Relaxed structures: I-43d Bi4Ge3O12(110) on R-3m NaLuS2(10-11)

2 cells of Bi4Ge3O12(110) on 6 of NaLuS2(10-11), with [1-11] along [2-31-1]; the film is strained by +2.7% and −3.3% in the plane and +0.6% along its normal. The learned potential PET-MAD placed the film on the substrate, for up to three pairs of terminations. DFT then relaxed up to 6 Å on each side of the interface, with the rest of the substrate held and the rest of the film rigid, and the same atoms of each slab alone.

The interface (40 Bi, 30 Ge, 36 Lu, 36 Na, 120 O and 72 S atoms), relaxed in r2SCAN+rVV10:
334
Lattice="-5.7972 -6.6333 0 11.5945 -13.2666 0 0 0 51.84" pbc="T T F"
Na 7.697 -16.4 6.646
Na -1.965 -9.767 6.646
Na 5.765 -9.767 6.646
S 5.822 -14.558 7.116
S -3.84 -7.925 7.116
S 3.89 -7.925 7.116
S 1.905 -14.633 7.163
S 9.635 -14.633 7.163
S -0.027 -8 7.163
Lu 3.843 -13.292 8.157
Lu 0.02 -13.216 8.198
Lu 7.75 -13.216 8.198
Lu 1.91 -6.659 8.157
Lu -1.912 -6.582 8.198
Lu -0.022 -0.025 8.157
S 5.778 -11.45 8.843
S -3.884 -4.817 8.843
S 3.845 -4.816 8.843
S 1.954 -11.489 8.881
S 9.683 -11.489 8.881
S 0.021 -4.855 8.881
Na 5.759 -16.137 9.598
Na 0.036 -9.518 9.612
Na 3.826 -9.503 9.598
Na 7.766 -9.518 9.612
Na -1.897 -2.885 9.612
Na 1.894 -2.87 9.598
S 3.874 -14.186 10.569
S 7.719 -14.182 10.575
S 1.942 -7.553 10.569
S -1.943 -7.549 10.575
S 5.787 -7.549 10.575
S 0.009 -0.92 10.569
Lu 1.935 -12.472 11.352
Lu 5.795 -12.466 11.363
Lu 9.665 -12.472 11.352
Lu -3.867 -5.833 11.363
Lu 0.003 -5.839 11.352
Lu 3.863 -5.833 11.363
S 5.797 -17.472 12.212
S 0 -10.839 12.212
S 3.865 -10.839 12.212
S 7.73 -10.839 12.212
S -1.932 -4.205 12.212
S 1.932 -4.205 12.212
Na 3.865 -15.518 13.01
Na 7.73 -15.518 13.01
Na -1.932 -8.885 13.01
Na 1.932 -8.885 13.01
Na 5.797 -8.885 13.01
Na 0 -2.252 13.01
S 1.932 -13.565 13.809
S 5.797 -13.565 13.809
S 9.662 -13.565 13.809
S -3.865 -6.932 13.809
S 0 -6.932 13.809
S 3.865 -6.932 13.809
Lu 5.797 -18.553 14.66
Lu 0 -11.92 14.66
Lu 3.865 -11.92 14.66
Lu 7.73 -11.92 14.66
Lu -1.932 -5.287 14.66
Lu 1.932 -5.287 14.66
S 3.865 -16.909 15.511
S 7.73 -16.909 15.511
S -1.932 -10.276 15.511
S 1.932 -10.276 15.511
S 5.797 -10.276 15.511
S 0 -3.642 15.511
Na 1.932 -14.955 16.31
Na 5.797 -14.955 16.31
Na 9.662 -14.955 16.31
Na -3.865 -8.322 16.31
Na 0 -8.322 16.31
Na 3.865 -8.322 16.31
S 5.797 -19.635 17.108
S 0 -13.002 17.108
S 3.865 -13.002 17.108
S 7.73 -13.002 17.108
S -1.932 -6.369 17.108
S 1.932 -6.369 17.108
Lu 1.932 -11.357 17.959
Lu 5.797 -11.357 17.959
Lu 9.662 -11.357 17.959
Lu -3.865 -4.724 17.959
Lu 0 -4.724 17.959
Lu 3.865 -4.724 17.959
S 5.797 -16.346 18.811
S 0 -9.713 18.811
S 3.865 -9.713 18.811
S 7.73 -9.713 18.811
S -1.932 -3.079 18.811
S 1.932 -3.079 18.811
Na 3.865 -14.393 19.609
Na 7.73 -14.393 19.609
Na -1.932 -7.759 19.609
Na 1.932 -7.759 19.609
Na 5.797 -7.759 19.609
Na 0 -1.126 19.609
S 1.932 -12.439 20.407
S 5.797 -12.439 20.407
S 9.662 -12.439 20.407
S -3.865 -5.806 20.407
S 0 -5.806 20.407
S 3.865 -5.806 20.407
Lu 5.761 -17.472 21.211
Lu -1.901 -4.185 21.203
Lu -0.008 -10.803 21.297
Lu 3.881 -10.765 21.29
Lu 7.679 -10.787 21.255
Lu 1.958 -4.155 21.286
S 7.717 -15.764 21.988
S -0.015 -2.465 22.001
S 3.855 -15.872 22.094
S 1.926 -9.162 22.127
S -1.936 -9.119 22.168
S 5.826 -9.134 22.204
Na 5.662 -13.876 22.846
Na -3.824 -7.174 22.819
Na 1.968 -13.795 22.948
Na 9.646 -13.835 22.889
Na 0.047 -7.203 23.061
Na 3.82 -7.214 23.123
S 7.641 -12 23.635
S 5.88 -18.608 23.681
S 3.947 -11.873 23.689
S -0.112 -11.841 23.787
S -1.931 -5.183 23.784
S 1.874 -5.095 23.792
Lu 7.75 -16.779 24.273
Lu 3.824 -17.177 24.439
Lu -0.135 -3.335 24.478
Lu 1.974 -10.35 24.556
Lu 5.81 -10.252 24.747
Lu -1.929 -10.098 24.703
S 5.758 -15.583 25.267
S 2.234 -15.258 25.342
S 9.44 -15.168 25.436
S -3.979 -8.215 25.402
S 0.11 -8.685 25.617
S 3.85 -8.746 25.614
Na 6.804 -13.294 25.976
O 2 -11.568 26.326
O 0.331 -4.03 26.384
O 9.35 -11.206 26.592
O 6.388 -11.003 26.621
Na 5.983 -7.058 26.71
Na -2.848 -5.938 26.702
O 3.178 -3.866 26.72
O 4.637 -13.249 26.773
Bi 1.262 -6.02 26.827
Bi 4.118 -15.292 27.223
Ge 1.544 -2.991 27.188
Ge 3.184 -12.439 27.26
Bi 10.406 -13.146 27.468
Ge 7.809 -11.083 27.574
O -0.82 -6.073 27.555
O 7.948 -12.861 27.941
Bi 1.975 -9.609 27.911
O 2.307 -13.775 27.982
O 3.729 -6.464 28.002
O 5.978 -18.279 28.2
O 0.827 -1.842 28.369
O 3.529 -11.282 28.522
O 1.607 -4.476 28.529
O 6.932 -15.624 28.601
O -2.157 -8.527 28.558
Ge -0.793 -7.452 28.621
O 0.949 -7.696 28.666
Bi 3.734 -4.35 28.828
O 8.032 -10.116 29.019
O 5.779 -8.062 29.006
O -2.971 -4.811 28.972
Ge 7.066 -17.31 29.151
Ge 4.161 -7.516 29.326
O 0.74 -10.523 29.502
O 9.869 -13.602 29.612
Bi 7.465 -13.945 29.737
O 3.279 -8.998 29.675
Bi 1.804 -14.504 30.022
Bi -3.816 -7.801 30.089
Bi -1.087 -4.589 30.088
Bi 4.732 -10.78 30.229
O -1.054 -6.73 30.233
O 5.339 -13.05 30.603
O 2.605 -3.076 30.72
O 3.729 -6.601 30.753
O 6.539 -17.301 30.852
O 8.98 -15.705 31.058
Ge 1.281 -11.012 31.085
Ge 10.131 -14.366 31.183
O 0.677 -12.643 31.322
Bi 4.162 -17.459 31.423
O 3.021 -11.282 31.38
Bi 1.176 -7.456 31.421
O 4.009 -15.33 31.526
O 1.007 -5.282 31.539
O 0.135 -1.674 31.455
O 6.371 -8.637 31.734
Ge 5.111 -14.073 32.028
O -2.105 -5.011 31.961
Ge 2.236 -4.154 32.057
O 9.519 -13.117 32.289
O 0.823 -9.801 32.289
O 6.76 -14.656 32.436
O 3.862 -4.706 32.436
Bi 7.729 -16.638 32.627
Bi 4.83 -6.688 32.627
O 5.388 -10.851 32.659
O -3.308 -7.534 32.659
O 8.214 -10.761 32.852
O -0.482 -7.445 32.852
Ge 6.747 -9.795 32.969
Ge -1.949 -6.478 32.969
O 5.343 -17.322 33.227
O 2.444 -7.372 33.227
O 4.466 -13.408 33.523
O 1.568 -3.458 33.523
Bi 8.018 -13.052 33.902
Bi 3.671 -11.392 33.88
Bi -0.678 -9.736 33.902
Bi 0.772 -1.442 33.88
O 8.816 -15.065 34.258
O 0.12 -11.749 34.258
O 6.786 -9.029 34.548
O -1.91 -5.713 34.548
Ge 5.301 -18.085 34.807
Ge 2.402 -8.135 34.807
O 3.867 -9.106 34.926
O -4.829 -5.789 34.926
O 9.734 -12.499 35.122
O 1.038 -9.183 35.122
Bi 3.379 -14.981 35.154
Bi 0.48 -5.032 35.154
O 2.407 -13.002 35.337
O -0.492 -3.052 35.337
O 5.171 -11.462 35.494
O -3.525 -8.145 35.494
Ge 0.773 -12.467 35.722
Ge -2.126 -2.518 35.722
O 5.062 -16.83 35.999
O 2.163 -6.88 35.999
O 8.255 -16.964 36.148
O 5.357 -7.014 36.148
O 7.361 -13.013 36.418
O -1.335 -9.696 36.418
Bi 5.551 -9.156 36.365
Bi -3.145 -5.84 36.365
O 4.834 -14.193 36.556
O 1.935 -4.243 36.556
Ge 5.656 -12.661 36.681
Ge -3.04 -9.344 36.681
O 2.247 -15.367 36.983
O -0.652 -5.418 36.983
O 9.595 -14.833 37.187
O 0.899 -11.516 37.187
Bi 6.298 -16.049 37.608
Bi 9.191 -12.73 37.615
Bi 0.495 -9.414 37.615
Bi 3.4 -6.099 37.608
O 6.696 -18.149 38.036
O 3.798 -8.199 38.036
O 5.145 -12.051 38.245
O -3.551 -8.734 38.245
Ge 2.761 -15.975 38.547
Ge -0.138 -6.025 38.547
O 7.739 -10.875 38.672
O -0.957 -7.558 38.672
O 4.467 -16.322 38.809
O 1.568 -6.372 38.809
Bi 2.651 -12.47 38.857
Bi -0.248 -2.521 38.857
O 11.159 -13.646 39.073
O 2.463 -10.329 39.073
O 7.951 -13.516 39.22
O -0.745 -10.2 39.22
Ge 3.673 -9.149 39.503
Ge -5.023 -5.832 39.503
O 2.374 -14.729 39.719
O -0.525 -4.779 39.719
O 5.299 -9.662 39.888
O -3.397 -6.346 39.888
O 6.763 -15.823 40.071
Bi 6.252 -11.618 40.072
Bi -2.444 -8.301 40.072
O 3.864 -5.873 40.071
O 0.898 -12.46 40.172
O -2 -2.51 40.172
Ge 8.161 -14.805 40.387
Ge -0.535 -11.488 40.387
O 3.924 -12.303 40.651
O 1.026 -2.353 40.651
O 5.885 -18.446 41.018
O 2.986 -8.496 41.018
Bi 4.955 -16.319 41.22
Bi 2.056 -6.369 41.22
Bi 6.68 -8.005 41.414
Bi -2.015 -4.689 41.414
O 7.622 -9.976 41.594
O -1.073 -6.66 41.594
O 8.234 -14.176 42.045
O -0.462 -10.86 42.045
Ge 3.822 -12.932 42.3
Ge 0.923 -2.982 42.3
O 5.08 -14.189 42.446
O 2.181 -4.239 42.446
O 2.321 -13.696 42.646
Bi 10.858 -13.192 42.606
Bi 2.163 -9.875 42.606
O -0.578 -3.746 42.646
O 6.532 -16.43 42.75
O 9.625 -11.382 42.715
O 0.929 -8.065 42.715
O 3.633 -6.481 42.75
Ge 8.036 -10.815 43.085
Ge -0.66 -7.498 43.085
O 6.66 -11.955 43.297
O 3.945 -11.451 43.265
O -2.036 -8.638 43.297
O 1.046 -1.501 43.265
O 5.452 -8.701 43.483
O -3.244 -5.384 43.483
Bi 6.888 -14.474 43.695
Bi -1.808 -11.158 43.695
Ge 7.035 -17.578 44.059
Ge 4.136 -7.628 44.059
O 5.877 -18.879 44.311
O 2.978 -8.929 44.311
Bi 5.583 -10.535 44.608
O 7.695 -9.964 44.555
Bi -3.113 -7.219 44.608
O -1.001 -6.647 44.555
O 7.418 -16.32 45.144
O 4.519 -6.37 45.144

The slab of R-3m NaLuS2(10-11) alone (36 Lu, 36 Na and 72 S atoms), relaxed in r2SCAN+rVV10:
144
Lattice="-5.7972 -6.6333 0 11.5945 -13.2666 0 0 0 33.6" pbc="T T F"
Na 7.697 -16.4 7.134
Na -1.965 -9.767 7.134
Na 5.765 -9.767 7.134
S 5.822 -14.558 7.604
S -3.84 -7.925 7.604
S 3.89 -7.925 7.604
S 1.905 -14.633 7.652
S 9.635 -14.633 7.652
S -0.027 -8 7.652
Lu 3.843 -13.292 8.645
Lu 1.91 -6.659 8.645
Lu -0.022 -0.025 8.645
Lu 0.02 -13.216 8.687
Lu 7.75 -13.216 8.687
Lu -1.912 -6.582 8.687
S 5.778 -11.45 9.331
S -3.884 -4.817 9.331
S 3.845 -4.816 9.331
S 1.954 -11.489 9.37
S 9.683 -11.489 9.37
S 0.021 -4.855 9.37
Na 5.759 -16.137 10.087
Na 0.036 -9.518 10.101
Na 3.826 -9.503 10.087
Na 7.766 -9.518 10.101
Na -1.897 -2.885 10.101
Na 1.894 -2.87 10.087
S 3.874 -14.186 11.058
S 7.719 -14.182 11.064
S 1.942 -7.553 11.058
S -1.943 -7.549 11.064
S 5.787 -7.549 11.064
S 0.009 -0.92 11.058
Lu 1.935 -12.472 11.841
Lu 9.665 -12.472 11.841
Lu 0.003 -5.839 11.841
Lu 5.795 -12.466 11.851
Lu -3.867 -5.833 11.851
Lu 3.863 -5.833 11.851
S 5.797 -17.472 12.7
S 0 -10.839 12.7
S 3.865 -10.839 12.7
S 7.73 -10.839 12.7
S -1.932 -4.205 12.7
S 1.932 -4.205 12.7
Na 3.865 -15.518 13.499
Na 7.73 -15.518 13.499
Na -1.932 -8.885 13.499
Na 1.932 -8.885 13.499
Na 5.797 -8.885 13.499
Na 0 -2.252 13.499
S 1.932 -13.565 14.297
S 5.797 -13.565 14.297
S 9.662 -13.565 14.297
S -3.865 -6.932 14.297
S 0 -6.932 14.297
S 3.865 -6.932 14.297
Lu 5.797 -18.553 15.148
Lu 0 -11.92 15.148
Lu 3.865 -11.92 15.148
Lu 7.73 -11.92 15.148
Lu -1.932 -5.287 15.148
Lu 1.932 -5.287 15.148
S 3.865 -16.909 15.999
S 7.73 -16.909 15.999
S -1.932 -10.276 15.999
S 1.932 -10.276 15.999
S 5.797 -10.276 15.999
S 0 -3.642 15.999
Na 1.932 -14.955 16.798
Na 5.797 -14.955 16.798
Na 9.662 -14.955 16.798
Na -3.865 -8.322 16.798
Na 0 -8.322 16.798
Na 3.865 -8.322 16.798
S 5.797 -19.635 17.596
S 0 -13.002 17.596
S 3.865 -13.002 17.596
S 7.73 -13.002 17.596
S -1.932 -6.369 17.596
S 1.932 -6.369 17.596
Lu 1.932 -11.357 18.448
Lu 5.797 -11.357 18.448
Lu 9.662 -11.357 18.448
Lu -3.865 -4.724 18.448
Lu 0 -4.724 18.448
Lu 3.865 -4.724 18.448
S 5.797 -16.346 19.299
S 0 -9.713 19.299
S 3.865 -9.713 19.299
S 7.73 -9.713 19.299
S -1.932 -3.079 19.299
S 1.932 -3.079 19.299
Na 3.865 -14.393 20.097
Na 7.73 -14.393 20.097
Na -1.932 -7.759 20.097
Na 1.932 -7.759 20.097
Na 5.797 -7.759 20.097
Na 0 -1.126 20.097
S 1.932 -12.439 20.896
S 5.797 -12.439 20.896
S 9.662 -12.439 20.896
S -3.865 -5.806 20.896
S 0 -5.806 20.896
S 3.865 -5.806 20.896
Lu 5.795 -17.441 21.747
Lu 0.002 -10.817 21.74
Lu 3.863 -10.808 21.747
Lu 7.732 -10.817 21.74
Lu -1.93 -4.184 21.74
Lu 1.93 -4.175 21.747
S 3.854 -15.738 22.53
S 7.741 -15.746 22.524
S -1.921 -9.113 22.524
S 1.922 -9.104 22.53
S 5.808 -9.113 22.524
S -0.01 -2.471 22.53
Na 1.971 -13.783 23.523
Na 5.758 -13.767 23.505
Na 9.701 -13.783 23.523
Na 0.039 -7.15 23.522
Na -3.904 -7.133 23.507
Na 3.825 -7.134 23.507
S 5.777 -18.421 24.218
S 3.845 -11.788 24.217
S 1.912 -5.155 24.218
S 0.018 -11.831 24.267
S 7.748 -11.831 24.267
S -1.915 -5.197 24.267
Lu 7.708 -16.702 24.9
Lu 3.886 -16.634 24.932
Lu -1.954 -10.069 24.9
Lu 5.776 -10.069 24.9
Lu 1.954 -10.001 24.932
Lu 0.021 -3.368 24.932
S 5.821 -15.288 25.933
S -3.841 -8.656 25.934
S 3.889 -8.656 25.934
S 1.908 -15.36 25.973
S 9.638 -15.36 25.973
S -0.024 -8.727 25.973
Na 7.758 -13.531 26.516
Na -1.904 -6.898 26.515
Na 5.825 -6.898 26.516

The strained slab of I-43d Bi4Ge3O12(110) alone (40 Bi, 30 Ge and 120 O atoms), relaxed in r2SCAN+rVV10:
190
Lattice="-5.7972 -6.6333 0 11.5945 -13.2666 0 0 0 32" pbc="T T F"
O 2.992 -12.042 6.621
O 0.093 -2.092 6.621
O 7.901 -10.116 7.03
O -0.795 -6.798 7.029
Bi 4.219 -16.136 7.165
Bi 1.321 -6.186 7.164
O 5.461 -13.679 7.56
O 2.562 -3.73 7.559
Ge 3.83 -13.018 7.756
Ge 0.931 -3.068 7.756
Bi 10.95 -13.643 8.02
Bi 2.254 -10.326 8.02
O 3.19 -14.589 8.295
O 0.292 -4.639 8.295
O 6.282 -16.253 8.359
O 3.383 -6.303 8.359
O 3.899 -17.64 8.687
Ge 7.911 -10.708 8.653
O 1.001 -7.69 8.687
Ge -0.785 -7.392 8.653
O 6.756 -11.942 9.028
O -1.939 -8.626 9.028
O 3.488 -11.859 9.103
O 3.712 -9.206 9.124
O -4.983 -5.89 9.123
O 0.59 -1.909 9.103
O 5.875 -7.487 9.173
O -2.82 -4.17 9.172
Bi 6.674 -14.04 9.279
Bi -2.022 -10.724 9.279
Ge 7.057 -17.449 9.388
Ge 4.158 -7.499 9.389
O 9.616 -13.814 9.713
O 0.92 -10.498 9.713
O 7.623 -9.802 10.136
O -1.072 -6.485 10.135
Bi 1.789 -14.308 10.402
Bi -1.109 -4.358 10.402
Bi 4.889 -10.905 10.535
Bi -3.807 -7.588 10.534
O 5.266 -13.158 10.849
O 2.368 -3.208 10.849
O 6.51 -17.066 11.034
O 3.611 -7.116 11.034
Ge 9.991 -14.289 11.367
Ge 1.295 -10.973 11.367
O 9.189 -15.808 11.593
O 0.493 -12.491 11.592
Bi 4.056 -17.43 11.656
O 3.013 -11.168 11.696
Bi 1.157 -7.48 11.656
O 0.115 -1.218 11.696
O 3.875 -15.301 11.841
O 0.977 -5.351 11.841
O 6.389 -8.457 12.093
O -2.307 -5.14 12.093
Ge 5.059 -14.133 12.326
Ge 2.16 -4.184 12.326
O 9.459 -13.091 12.534
O 0.763 -9.774 12.534
O 6.7 -14.629 12.681
O 3.801 -4.679 12.681
Bi 7.669 -16.611 12.872
O 5.327 -10.824 12.904
O -3.369 -7.508 12.904
Bi 4.77 -6.662 12.872
O 8.154 -10.735 13.097
O -0.542 -7.418 13.097
Ge 6.687 -9.768 13.214
Ge -2.009 -6.452 13.214
O 5.282 -17.295 13.472
O 2.384 -7.345 13.472
O 4.406 -13.381 13.768
O 1.508 -3.431 13.768
Bi 7.958 -13.025 14.147
Bi 3.61 -11.365 14.125
Bi -0.738 -9.709 14.147
Bi 0.712 -1.415 14.125
O 8.755 -15.039 14.503
O 0.06 -11.722 14.503
O 6.726 -9.003 14.793
O -1.97 -5.686 14.793
Ge 5.241 -18.058 15.053
Ge 2.342 -8.108 15.053
O 3.807 -9.079 15.171
O -4.889 -5.762 15.171
Bi 3.318 -14.955 15.399
O 9.674 -12.473 15.367
O 0.978 -9.156 15.367
Bi 0.42 -5.005 15.399
O 2.347 -12.976 15.583
O -0.552 -3.026 15.583
O 5.11 -11.435 15.74
O -3.586 -8.118 15.74
Ge 9.408 -15.757 15.967
Ge 0.713 -12.441 15.967
O 5.001 -16.803 16.244
O 2.103 -6.853 16.244
O 8.195 -16.937 16.393
O 5.296 -6.987 16.393
Bi 5.491 -9.13 16.61
Bi -3.205 -5.813 16.61
O 7.301 -12.986 16.663
O -1.395 -9.669 16.663
O 4.774 -14.166 16.801
O 1.875 -4.216 16.801
Ge 5.595 -12.634 16.927
Ge -3.101 -9.317 16.927
O 2.187 -15.341 17.228
O -0.712 -5.391 17.228
O 9.535 -14.806 17.433
O 0.839 -11.489 17.433
Bi 6.238 -16.023 17.854
Bi 9.131 -12.704 17.86
Bi 0.435 -9.387 17.86
Bi 3.34 -6.073 17.854
O 6.636 -18.122 18.282
O 3.737 -8.172 18.282
O 5.084 -12.024 18.491
O -3.611 -8.707 18.491
Ge 2.7 -15.948 18.792
Ge -0.198 -5.998 18.792
O 7.678 -10.848 18.917
O -1.018 -7.532 18.917
O 4.407 -16.295 19.054
Bi 2.59 -12.444 19.102
O 1.508 -6.345 19.054
Bi -0.308 -2.494 19.102
O 11.098 -13.619 19.318
O 2.403 -10.303 19.318
O 7.891 -13.49 19.466
O -0.805 -10.173 19.466
Ge 6.511 -19.072 19.749
Ge 3.612 -9.122 19.749
O 2.313 -14.702 19.964
O -0.585 -4.752 19.964
O 5.239 -9.636 20.133
O -3.457 -6.319 20.133
O 6.702 -15.796 20.316
Bi 6.192 -11.591 20.318
Bi -2.504 -8.274 20.318
O 3.804 -5.846 20.316
O 0.838 -12.434 20.418
O -2.061 -2.484 20.418
Ge 8.1 -14.778 20.633
Ge -0.596 -11.461 20.633
O 3.864 -12.277 20.897
O 0.966 -2.327 20.897
O 5.825 -18.419 21.263
O 2.926 -8.469 21.263
Bi 4.895 -16.292 21.466
Bi 1.996 -6.342 21.466
Bi 6.62 -7.979 21.66
Bi -2.076 -4.662 21.66
O 7.562 -9.95 21.84
O -1.134 -6.633 21.84
O 8.174 -14.15 22.291
O -0.522 -10.833 22.291
Ge 3.762 -12.905 22.545
Ge 0.863 -2.955 22.545
O 5.02 -14.162 22.691
O 2.121 -4.213 22.691
O 2.26 -13.669 22.892
Bi 10.798 -13.165 22.851
Bi 2.102 -9.848 22.851
O -0.638 -3.719 22.892
O 6.472 -16.404 22.995
O 9.565 -11.355 22.96
O 0.869 -8.039 22.96
O 3.573 -6.454 22.995
Ge 7.975 -10.788 23.331
Ge -0.721 -7.472 23.331
O 6.6 -11.928 23.543
O 3.885 -11.425 23.51
O -2.096 -8.611 23.543
O 0.986 -1.475 23.51
O 5.392 -8.674 23.728
O -3.304 -5.357 23.728
Bi 6.828 -14.447 23.94
Bi 3.929 -4.498 23.94
Ge 6.974 -17.551 24.305
Ge 4.076 -7.601 24.305
O 5.816 -18.852 24.556
O 2.918 -8.902 24.556
O 7.635 -9.937 24.8
O -1.061 -6.62 24.8
Bi 5.522 -10.509 24.853
Bi -3.174 -7.192 24.853
O 7.357 -16.293 25.39
O 4.459 -6.343 25.39
